Relaxed structures: F-43m GaSb(100) on I-43d Th3P4(100)

4 cells of GaSb(100) on 1 of Th3P4(100), with [011] along [001]; the film is strained by +0.1% and +0.1% in the plane and −0.1% along its normal. The learned potential PET-MAD placed the film on the substrate, for up to three pairs of terminations. DFT then relaxed up to 6 Å on each side of the interface, with the rest of the substrate held and the rest of the film rigid, and the same atoms of each slab alone.

The interface (32 Ga, 44 P, 32 Sb and 33 Th atoms), relaxed in r2SCAN+rVV10:
141
Lattice="8.6495 0 0 0 8.6495 0 0 0 60.48" pbc="T T F"
Th 4.012 1.067 6.967
P 3.296 7.074 7.133
P 1.468 1.735 7.328
Th 2.147 4.501 7.935
P 4.912 3.606 8.045
P 8.042 4.973 8.208
Th 7.559 2.199 8.832
Th 5.563 6.391 8.794
P 4.982 0.603 9.504
P 7.952 8.011 9.454
Th 2.078 8.625 9.842
P 1.489 2.854 10.342
P 2.863 5.871 10.326
Th 4.309 3.215 10.974
Th 8.644 5.421 10.998
P 7.156 2.82 11.608
P 5.806 5.821 11.615
Th 6.491 8.647 12.031
P 3.647 0.678 12.448
P 0.678 7.971 12.448
Th 1.081 2.162 13.127
Th 3.244 6.487 13.127
P 3.647 3.647 13.805
P 0.678 5.003 13.805
Th 6.487 4.325 14.208
P 7.165 1.484 14.611
P 5.809 7.165 14.611
Th 4.325 1.081 15.289
Th 0 7.568 15.289
P 1.484 1.484 15.967
P 2.841 7.165 15.967
Th 2.162 4.325 16.37
P 5.003 3.647 16.773
P 7.971 5.003 16.773
Th 7.568 2.162 17.451
Th 5.406 6.487 17.451
P 5.003 0.678 18.13
P 7.971 7.971 18.13
Th 2.162 0 18.533
P 1.484 2.841 18.936
P 2.841 5.809 18.936
Th 4.325 3.244 19.614
Th 0 5.406 19.614
P 7.165 2.841 20.292
P 5.809 5.809 20.292
Th 6.487 0 20.695
P 3.647 0.678 21.098
P 0.678 7.971 21.098
Th 1.081 2.162 21.776
Th 3.244 6.487 21.776
P 3.647 3.647 22.454
P 0.678 5.003 22.454
Th 6.487 4.325 22.857
P 7.165 1.484 23.26
P 5.809 7.165 23.26
Th 4.325 1.081 23.939
Th 0 7.568 23.939
P 1.484 1.484 24.617
P 2.841 7.165 24.617
Th 2.145 4.323 24.976
P 4.984 3.69 25.422
P 7.987 5.013 25.471
Th 7.53 2.147 26.1
Th 5.435 6.519 26.108
P 5.006 0.709 26.736
P 7.992 7.961 26.824
Th 2.166 0.047 27.065
P 1.5 2.903 27.556
P 2.854 5.97 27.794
Th 4.337 3.355 28.214
Th 0.019 5.319 28.27
P 7.212 2.679 28.99
P 5.903 5.811 28.95
Th 6.31 8.594 29.314
P 3.583 0.947 29.531
P 0.473 7.87 29.879
Ga 2.805 7.213 29.961
Th 1.125 2 30.259
Ga 6.266 4.16 30.694
Sb 3.84 3.679 31.776
Sb 4.42 7.855 31.944
Sb 8.56 4.376 31.957
Sb 8 8.408 32.129
Ga 4.164 1.531 33.342
Ga 8.575 2.036 33.503
Ga 4.167 5.762 33.47
Ga 8.505 6.305 33.714
Sb 2.084 1.73 35.027
Sb 6.328 1.731 34.967
Sb 6.283 6.018 35.086
Sb 2.077 6.053 35.077
Ga 2.037 3.884 36.581
Ga 6.362 3.884 36.581
Ga 2.037 8.209 36.581
Ga 6.362 8.209 36.581
Sb 4.2 3.884 38.107
Sb 8.524 3.884 38.107
Sb 4.2 8.209 38.107
Sb 8.524 8.209 38.107
Ga 4.2 1.721 39.634
Ga 8.524 1.721 39.634
Ga 4.2 6.046 39.634
Ga 8.524 6.046 39.634
Sb 2.037 1.721 41.161
Sb 6.362 1.721 41.161
Sb 2.037 6.046 41.161
Sb 6.362 6.046 41.161
Ga 2.037 3.884 42.688
Ga 6.362 3.884 42.688
Ga 2.037 8.209 42.688
Ga 6.362 8.209 42.688
Sb 4.2 3.884 44.214
Sb 8.524 3.884 44.214
Sb 4.2 8.209 44.214
Sb 8.524 8.209 44.214
Ga 4.2 1.721 45.741
Ga 8.524 1.721 45.741
Ga 4.2 6.046 45.741
Ga 8.524 6.046 45.741
Sb 2.037 1.721 47.268
Sb 6.362 1.721 47.268
Sb 2.037 6.046 47.268
Sb 6.362 6.046 47.268
Ga 2.037 3.884 48.794
Ga 6.362 3.884 48.794
Ga 2.037 8.209 48.794
Ga 6.362 8.209 48.794
Sb 4.191 3.882 50.309
Sb 8.534 3.881 50.308
Sb 4.209 8.206 50.308
Sb 8.516 8.207 50.309
Ga 4.2 1.719 51.88
Ga 8.524 1.719 51.882
Ga 4.199 6.044 51.882
Ga 8.525 6.044 51.88
Sb 2.04 1.399 53.482
Sb 6.362 2.06 53.486
Sb 6.365 5.724 53.482
Sb 2.037 6.385 53.486
Ga 2.035 3.893 53.598
Ga 6.36 8.217 53.598

The strained slab of F-43m GaSb(100) alone (32 Ga and 32 Sb atoms), relaxed in r2SCAN+rVV10:
64
Lattice="8.6495 0 0 0 8.6495 0 0 0 35.84" pbc="T T F"
Ga 6.301 3.921 6.99
Ga 1.976 8.246 6.992
Sb 0.183 3.921 7.083
Sb 3.77 3.921 7.083
Sb 4.508 8.246 7.085
Sb 8.094 8.246 7.085
Ga 4.137 1.759 8.724
Ga 8.462 1.76 8.724
Ga 4.137 6.083 8.724
Ga 8.462 6.083 8.724
Sb 1.975 1.75 10.286
Sb 6.299 1.768 10.286
Sb 1.975 6.092 10.286
Sb 6.3 6.074 10.286
Ga 1.974 3.921 11.816
Ga 6.299 3.921 11.816
Ga 1.974 8.246 11.816
Ga 6.299 8.246 11.816
Sb 4.136 3.921 13.343
Sb 8.461 3.921 13.343
Sb 4.136 8.246 13.343
Sb 8.461 8.246 13.343
Ga 4.136 1.759 14.87
Ga 8.461 1.759 14.87
Ga 4.136 6.083 14.87
Ga 8.461 6.083 14.87
Sb 1.974 1.759 16.396
Sb 6.299 1.759 16.396
Sb 1.974 6.083 16.396
Sb 6.299 6.083 16.396
Ga 1.974 3.921 17.923
Ga 6.299 3.921 17.923
Ga 1.974 8.246 17.923
Ga 6.299 8.246 17.923
Sb 4.136 3.921 19.45
Sb 8.461 3.921 19.45
Sb 4.136 8.246 19.45
Sb 8.461 8.246 19.45
Ga 4.136 1.759 20.977
Ga 8.461 1.759 20.977
Ga 4.136 6.083 20.977
Ga 8.461 6.083 20.977
Sb 1.974 1.759 22.503
Sb 6.299 1.759 22.503
Sb 1.974 6.083 22.503
Sb 6.299 6.083 22.503
Ga 1.974 3.921 24.03
Ga 6.299 3.921 24.03
Ga 1.974 8.246 24.03
Ga 6.299 8.246 24.03
Sb 4.128 3.92 25.545
Sb 8.471 3.918 25.544
Sb 4.146 8.243 25.544
Sb 8.453 8.244 25.545
Ga 4.137 1.756 27.115
Ga 8.461 1.756 27.117
Ga 4.136 6.081 27.117
Ga 8.461 6.081 27.115
Sb 1.977 1.436 28.718
Sb 6.299 2.097 28.722
Sb 6.302 5.761 28.718
Sb 1.974 6.422 28.722
Ga 1.972 3.93 28.834
Ga 6.296 8.255 28.834

The interface (32 Ga, 44 P, 32 Sb and 33 Th atoms), relaxed in r2SCAN+rVV10:
141
Lattice="8.6495 0 0 0 8.6495 0 0 0 64" pbc="T T F"
Th 4.012 1.067 7.765
P 3.296 7.074 7.931
P 1.468 1.735 8.126
Th 2.147 4.501 8.732
P 4.912 3.606 8.842
P 8.042 4.973 9.006
Th 7.559 2.199 9.63
Th 5.563 6.391 9.591
P 4.982 0.603 10.301
P 7.952 8.011 10.252
Th 2.078 8.625 10.639
P 1.489 2.854 11.14
P 2.863 5.871 11.124
Th 4.309 3.215 11.771
Th 8.644 5.421 11.796
P 7.156 2.82 12.406
P 5.806 5.821 12.412
Th 6.491 8.647 12.828
P 3.647 0.678 13.246
P 0.678 7.971 13.246
Th 1.081 2.162 13.924
Th 3.244 6.487 13.924
P 3.647 3.647 14.603
P 0.678 5.003 14.603
Th 6.487 4.325 15.006
P 7.165 1.484 15.409
P 5.809 7.165 15.409
Th 4.325 1.081 16.087
Th 0 7.568 16.087
P 1.484 1.484 16.765
P 2.841 7.165 16.765
Th 2.162 4.325 17.168
P 5.003 3.647 17.571
P 7.971 5.003 17.571
Th 7.568 2.162 18.249
Th 5.406 6.487 18.249
P 5.003 0.678 18.927
P 7.971 7.971 18.927
Th 2.162 0 19.33
P 1.484 2.841 19.733
P 2.841 5.809 19.733
Th 4.325 3.244 20.412
Th 0 5.406 20.412
P 7.165 2.841 21.09
P 5.809 5.809 21.09
Th 6.487 0 21.493
P 3.647 0.678 21.896
P 0.678 7.971 21.896
Th 1.081 2.162 22.574
Th 3.244 6.487 22.574
P 3.647 3.647 23.252
P 0.678 5.003 23.252
Th 6.487 4.325 23.655
P 7.165 1.484 24.058
P 5.809 7.165 24.058
Th 4.325 1.081 24.736
Th 0 7.568 24.736
P 1.484 1.484 25.415
P 2.841 7.165 25.415
Th 2.152 4.316 25.798
P 5 3.624 26.245
P 7.988 4.996 26.262
Th 7.557 2.141 26.913
Th 5.399 6.487 26.865
P 4.944 0.715 27.582
P 8.003 7.959 27.609
Th 2.184 8.628 27.985
P 2.837 5.853 28.251
P 1.448 2.787 28.434
Th 4.256 3.426 29.092
Th 0.114 5.378 29.081
P 5.912 5.802 29.606
P 7.197 2.774 29.772
Th 6.303 8.599 30.038
P 0.565 7.982 30.612
P 3.694 1.177 30.877
Th 0.939 2.03 31.162
Sb 2.372 4.913 31.665
Ga 5.252 5.285 31.885
Sb 5.662 2.467 32.115
Ga 1.499 7.232 32.778
Ga 5.939 7.496 32.899
Ga 2.074 3.446 33.864
Sb 8.212 2.865 34.393
Sb 3.754 7.457 34.418
Sb 8.084 7.176 34.492
Sb 4.375 2.953 34.81
Ga 8.247 0.717 36.023
Ga 8.248 5.044 36.038
Ga 3.896 5.324 36.05
Ga 3.893 0.753 36.159
Sb 1.747 0.767 37.615
Sb 6.072 0.767 37.615
Sb 1.747 5.091 37.615
Sb 6.072 5.091 37.615
Ga 1.747 2.929 39.142
Ga 6.072 2.929 39.142
Ga 1.747 7.254 39.142
Ga 6.072 7.254 39.142
Sb 3.909 2.929 40.669
Sb 8.234 2.929 40.669
Sb 3.909 7.254 40.669
Sb 8.234 7.254 40.669
Ga 3.909 0.767 42.196
Ga 8.234 0.767 42.196
Ga 3.909 5.091 42.196
Ga 8.234 5.091 42.196
Sb 1.747 0.767 43.722
Sb 6.072 0.767 43.722
Sb 1.747 5.091 43.722
Sb 6.072 5.091 43.722
Ga 1.747 2.929 45.249
Ga 6.072 2.929 45.249
Ga 1.747 7.254 45.249
Ga 6.072 7.254 45.249
Sb 3.909 2.929 46.776
Sb 8.234 2.929 46.776
Sb 3.909 7.254 46.776
Sb 8.234 7.254 46.776
Ga 3.909 0.767 48.302
Ga 8.234 0.767 48.302
Ga 3.909 5.091 48.302
Ga 8.234 5.091 48.302
Sb 1.747 0.767 49.829
Sb 6.072 0.767 49.829
Sb 1.747 5.091 49.829
Sb 6.072 5.091 49.829
Ga 6.078 2.906 51.368
Ga 1.751 2.951 51.356
Ga 1.753 7.231 51.368
Ga 6.076 7.275 51.356
Sb 3.908 2.932 52.906
Sb 8.244 2.935 52.91
Sb 3.919 7.26 52.91
Sb 8.232 7.257 52.906
Ga 0.153 0.772 54.329
Ga 3.336 0.775 54.327
Ga 4.477 5.097 54.329
Ga 7.661 5.1 54.327
Sb 1.749 0.667 56.312
Sb 6.074 4.992 56.312

The strained slab of F-43m GaSb(100) alone (32 Ga and 32 Sb atoms), relaxed in r2SCAN+rVV10:
64
Lattice="8.6495 0 0 0 8.6495 0 0 0 38.4" pbc="T T F"
Sb 2.467 5.133 6.848
Ga 5.186 5.419 7.675
Ga 5.929 7.923 7.81
Sb 5.907 2.743 8.134
Ga 1.715 3.446 8.624
Ga 1.726 6.734 8.791
Sb 7.979 7.241 9.757
Sb 4.038 7.312 9.887
Sb 8.12 2.94 9.959
Sb 3.853 2.843 10.072
Ga 8.209 0.661 11.417
Ga 8.178 5.183 11.444
Ga 3.871 5.15 11.457
Ga 3.867 0.667 11.55
Sb 1.705 0.765 13.004
Sb 6.029 0.765 13.004
Sb 1.705 5.09 13.004
Sb 6.029 5.09 13.004
Ga 1.705 2.927 14.531
Ga 6.029 2.927 14.531
Ga 1.705 7.252 14.531
Ga 6.029 7.252 14.531
Sb 3.867 2.927 16.058
Sb 8.192 2.927 16.058
Sb 3.867 7.252 16.058
Sb 8.192 7.252 16.058
Ga 3.867 0.765 17.584
Ga 8.192 0.765 17.584
Ga 3.867 5.09 17.584
Ga 8.192 5.09 17.584
Sb 1.705 0.765 19.111
Sb 6.029 0.765 19.111
Sb 1.705 5.09 19.111
Sb 6.029 5.09 19.111
Ga 1.705 2.927 20.638
Ga 6.029 2.927 20.638
Ga 1.705 7.252 20.638
Ga 6.029 7.252 20.638
Sb 3.867 2.927 22.164
Sb 8.192 2.927 22.164
Sb 3.867 7.252 22.164
Sb 8.192 7.252 22.164
Ga 3.867 0.765 23.691
Ga 8.192 0.765 23.691
Ga 3.867 5.09 23.691
Ga 8.192 5.09 23.691
Sb 1.705 0.765 25.218
Sb 6.029 0.765 25.218
Sb 1.705 5.09 25.218
Sb 6.029 5.09 25.218
Ga 1.709 2.949 26.745
Ga 6.033 7.274 26.745
Ga 6.035 2.905 26.757
Ga 1.71 7.229 26.757
Sb 3.865 2.93 28.294
Sb 8.201 2.934 28.299
Sb 3.877 7.259 28.299
Sb 8.19 7.255 28.294
Ga 0.11 0.771 29.718
Ga 3.294 0.774 29.716
Ga 4.435 5.095 29.718
Ga 7.619 5.099 29.716
Sb 1.706 0.665 31.701
Sb 6.031 4.99 31.701
